Relaxed surfaces of Zr3Rh4Te4 (I-42m)

Miller indices refer to the conventional cell with roughly a = 6.3 Å, c = 12.6 Å. A slab's termination, or an adsorbate's site, needn't be the most stable one. Unless it was free, the lattice is the bulk crystal's, which may come from another functional.

A (100) slab (12 Rh, 12 Te and 9 Zr atoms), relaxed in RPBE:
33
Lattice="6.3982 0 0 0 12.5264 0 0 0 24.3964" pbc="T T F"
Rh 1.633 1.709 7.772
Rh 4.766 10.817 7.772
Te 3.375 3.351 8.898
Te 3.024 9.175 8.898
Te 0 0 8.963
Te 0 6.263 9.021
Zr 3.199 0 9.093
Zr 0.043 3.193 9.08
Zr 6.355 9.333 9.08
Rh 4.727 1.65 10.532
Rh 1.671 10.876 10.532
Rh 1.555 4.603 10.713
Rh 4.843 7.923 10.713
Te 3.199 0 12.198
Te 0 3.005 12.198
Zr 3.199 3.126 12.198
Zr 0 6.263 12.198
Te 3.199 6.263 12.198
Zr 3.199 9.4 12.198
Te 0 9.522 12.198
Rh 4.843 4.603 13.683
Rh 1.555 7.923 13.683
Rh 1.671 1.65 13.864
Rh 4.727 10.876 13.864
Zr 3.199 0 15.303
Zr 6.355 3.193 15.316
Zr 0.043 9.333 15.316
Te 0 0 15.433
Te 0 6.263 15.375
Te 3.024 3.351 15.499
Te 3.375 9.175 15.499
Rh 4.766 1.709 16.624
Rh 1.633 10.817 16.624

A (100) slab with H added as an adsorbate (1 H, 12 Rh, 12 Te and 9 Zr atoms, net moment 0.9 μB), relaxed in RPBE with the first 20 atoms held:
34
Lattice="6.3982 0 0 0 12.5264 0 0 0 24.3964" pbc="T T F"
Rh 1.633 1.709 6.522
Rh 4.766 10.817 6.522
Te 3.375 3.351 7.648
Te 3.024 9.175 7.648
Te 0 0 7.713
Zr 3.199 0 7.843
Zr 0.043 3.193 7.83
Te 0 6.263 7.771
Zr 6.355 9.333 7.83
Rh 4.727 1.65 9.282
Rh 1.671 10.876 9.282
Rh 1.555 4.603 9.463
Rh 4.843 7.923 9.463
Te 3.199 0 10.948
Te 0 3.005 10.948
Zr 3.199 3.126 10.948
Zr 0 6.263 10.948
Te 3.199 6.263 10.948
Zr 3.199 9.4 10.948
Te 0 9.522 10.948
Rh 4.856 4.594 12.439
Rh 1.546 7.932 12.443
Rh 1.649 1.674 12.632
Rh 4.742 10.846 12.629
Te 6.381 0.011 14.104
Zr 6.385 3.205 14.082
Te -0.001 6.266 14.134
Zr 0.025 9.332 14.083
Zr 3.163 12.496 14.093
Te 3.122 3.304 14.213
Te 3.297 9.208 14.237
Rh 4.74 1.582 15.421
Rh 1.566 10.868 15.428
H 3.445 0.266 16.064

A (100) slab with H added as an adsorbate (1 H, 12 Rh, 12 Te and 9 Zr atoms, net moment 0.9 μB), relaxed in RPBE with the first 20 atoms held:
34
Lattice="6.3982 0 0 0 12.5264 0 0 0 24.3964" pbc="T T F"
Rh 1.633 1.709 6.522
Rh 4.766 10.817 6.522
Te 3.375 3.351 7.648
Te 3.024 9.175 7.648
Te 0 0 7.713
Zr 3.199 0 7.843
Zr 0.043 3.193 7.83
Te 0 6.263 7.771
Zr 6.355 9.333 7.83
Rh 4.727 1.65 9.282
Rh 1.671 10.876 9.282
Rh 1.555 4.603 9.463
Rh 4.843 7.923 9.463
Te 3.199 0 10.948
Te 0 3.005 10.948
Zr 3.199 3.126 10.948
Zr 0 6.263 10.948
Te 3.199 6.263 10.948
Zr 3.199 9.4 10.948
Te 0 9.522 10.948
Rh 4.85 4.588 12.442
Rh 1.539 7.913 12.435
Rh 1.677 1.667 12.623
Rh 4.717 10.889 12.62
Zr 3.223 0.007 14.073
Zr 6.383 3.192 14.069
Te 0 6.239 14.121
Zr 6.329 9.264 14.135
Te 0.031 12.521 14.089
Te 3.264 9.252 14.196
Te 3.096 3.31 14.252
Rh 4.863 1.677 15.416
Rh 1.572 10.874 15.404
H 0.343 9.623 16.073

A (100) slab with H added as an adsorbate (1 H, 12 Rh, 12 Te and 9 Zr atoms), relaxed in RPBE with the first 20 atoms held:
34
Lattice="6.3982 0 0 0 12.5264 0 0 0 24.3964" pbc="T T F"
Rh 1.633 1.709 6.522
Rh 4.766 10.817 6.522
Te 3.375 3.351 7.648
Te 3.024 9.175 7.648
Te 0 0 7.713
Zr 3.199 0 7.843
Zr 0.043 3.193 7.83
Te 0 6.263 7.771
Zr 6.355 9.333 7.83
Rh 4.727 1.65 9.282
Rh 1.671 10.876 9.282
Rh 1.555 4.603 9.463
Rh 4.843 7.923 9.463
Te 3.199 0 10.948
Te 0 3.005 10.948
Zr 3.199 3.126 10.948
Zr 0 6.263 10.948
Te 3.199 6.263 10.948
Zr 3.199 9.4 10.948
Te 0 9.522 10.948
Rh 4.904 4.56 12.487
Rh 1.494 7.968 12.487
Rh 1.755 1.712 12.586
Rh 4.642 10.812 12.587
Te -0.001 -0.001 13.541
Zr 0.052 3.172 14.109
Zr 6.349 9.355 14.106
Zr 3.199 0.002 14.162
Te 0 6.264 14.173
Te 3.234 3.162 14.356
Te 3.164 9.367 14.359
Rh 5.181 1.239 15.463
Rh 1.232 11.305 15.465
H 0.019 0.017 16.154

A (101) slab (16 Rh, 16 Te and 12 Zr atoms), relaxed in RPBE:
44
Lattice="6.3982 0 0 0 14.0658 0 0 0 26.3959" pbc="T T F"
Te 3.259 0.058 7.635
Rh 1.61 4.694 8.486
Rh 4.791 11.793 8.454
Te 3.11 9.68 8.708
Te 6.275 2.681 8.752
Zr 3.177 2.687 9.005
Zr 6.37 9.828 9.016
Rh 1.606 0.736 9.812
Rh 4.904 7.777 9.782
Zr 3.208 12.616 10.301
Zr 0.064 5.506 10.38
Te 3.28 5.599 10.351
Te 0.024 12.623 10.395
Rh 1.659 10.442 10.907
Rh 4.883 3.42 10.975
Zr 3.211 8.384 11.721
Zr 6.353 1.359 11.767
Te 0.036 8.461 11.84
Te 3.161 1.46 11.876
Rh 4.673 13.398 12.415
Rh 1.523 6.364 12.456
Te 0.007 4.132 13.233
Te 3.206 11.146 13.163
Rh 4.722 8.914 13.94
Rh 1.474 1.879 13.981
Te 6.36 13.818 14.52
Te 3.235 6.817 14.556
Zr 3.154 13.919 14.629
Zr 0.012 6.894 14.675
Rh 1.684 11.858 15.421
Rh 4.858 4.836 15.489
Te 3.223 2.655 16.001
Te 0.081 9.679 16.045
Zr 3.263 9.772 16.016
Zr 0.009 2.662 16.095
Rh 4.805 0.476 16.584
Rh 1.705 7.501 16.613
Zr 3.171 5.45 17.38
Zr 6.376 12.591 17.391
Te 3.076 12.597 17.644
Te 6.309 5.598 17.687
Rh 1.592 3.485 17.942
Rh 4.809 10.584 17.91
Te 0.06 1.154 18.761

A (101) slab with H added as an adsorbate (1 H, 16 Rh, 16 Te and 12 Zr atoms), relaxed in RPBE with the first 31 atoms held:
45
Lattice="6.3982 0 0 0 14.0658 0 0 0 26.3959" pbc="T T F"
Te 3.259 0.058 6.385
Rh 1.61 4.694 7.236
Rh 4.791 11.793 7.204
Te 6.275 2.681 7.502
Te 3.11 9.68 7.458
Zr 3.177 2.687 7.755
Zr 6.37 9.828 7.766
Rh 4.904 7.777 8.532
Rh 1.606 0.736 8.562
Zr 0.064 5.506 9.13
Te 3.28 5.599 9.101
Te 0.024 12.623 9.145
Zr 3.208 12.616 9.051
Rh 4.883 3.42 9.725
Rh 1.659 10.442 9.657
Zr 6.353 1.359 10.517
Zr 3.211 8.384 10.471
Te 3.161 1.46 10.626
Te 0.036 8.461 10.59
Rh 1.523 6.364 11.206
Rh 4.673 13.398 11.165
Te 3.206 11.146 11.913
Te 0.007 4.132 11.983
Rh 1.474 1.879 12.731
Rh 4.722 8.914 12.69
Te 3.235 6.817 13.306
Te 6.36 13.818 13.27
Zr 0.012 6.894 13.425
Zr 3.154 13.919 13.379
Rh 4.858 4.836 14.239
Rh 1.684 11.858 14.171
Zr 0.01 2.678 14.847
Te 3.221 2.675 14.755
Te 0.079 9.676 14.786
Zr 3.277 9.751 14.811
Rh 4.804 0.489 15.339
Rh 1.76 7.516 15.408
Zr 6.372 12.585 16.129
Zr 3.197 5.498 16.154
Te 6.337 5.624 16.408
H 2.996 8.302 16.436
Te 3.095 12.614 16.377
Rh 1.585 3.505 16.7
Rh 4.841 10.604 16.691
Te 0.095 1.162 17.5
